Relaxed structures: FrCuO2

In FrCuO2, a fraction x of the Cu atoms was replaced by Ag. Every composition used one cell of 8 atoms with 2 of these sites, and the atoms and the lattice relaxed.

FrCuO2 (Cmcm), relaxed in PBEsol+U (our DFT code):
{"group": "Cmcm", "cell": {"a": 5.452, "b": 11.997, "c": 5.466}, "sites": [["Cu", "4c", 0, 0.4981, 0.75], ["Fr", "4c", 0, 0.1819, 0.75], ["O", "8f", 0, 0.3982, 0.0037]]}

Fr2CuAgO4 (Amm2), relaxed in PBEsol (VASP):
{"group": "Amm2", "cell": {"a": 5.738, "b": 5.374, "c": 12.243}, "sites": [["Ag", "2b", 0.5, 0, 0.4972], ["Cu", "2a", 0, 0, 0.5012], ["Fr", "2a", 0, 0, 0.8147], ["Fr", "2b", 0.5, 0, 0.19], ["O", "4c", 0.2284, 0, 0.3962], ["O", "4c", 0.2361, 0, 0.6023]]}

Fr2CuAgO4 (Amm2), relaxed in PBEsol+U (our DFT code):
{"group": "Amm2", "cell": {"a": 5.738, "b": 5.382, "c": 12.24}, "sites": [["Ag", "2b", 0.5, 0, 0.4971], ["Cu", "2a", 0, 0, 0.5013], ["Fr", "2a", 0, 0, 0.8151], ["Fr", "2b", 0.5, 0, 0.1895], ["O", "4c", 0.2292, 0, 0.3958], ["O", "4c", 0.237, 0, 0.6027]]}

FrAgO2 (Cmcm), relaxed in PBEsol (VASP):
{"group": "Cmcm", "cell": {"a": 5.256, "b": 12.554, "c": 5.966}, "sites": [["Ag", "4c", 0, 0.4977, 0.75], ["Fr", "4c", 0, 0.193, 0.75], ["O", "8f", 0, 0.3943, 0.0046]]}

FrAgO2 (Cmcm), relaxed in PBEsol+U (our DFT code):
{"group": "Cmcm", "cell": {"a": 5.279, "b": 12.551, "c": 5.965}, "sites": [["Ag", "4c", 0, 0.4977, 0.75], ["Fr", "4c", 0, 0.1926, 0.75], ["O", "8f", 0, 0.3943, 0.0045]]}
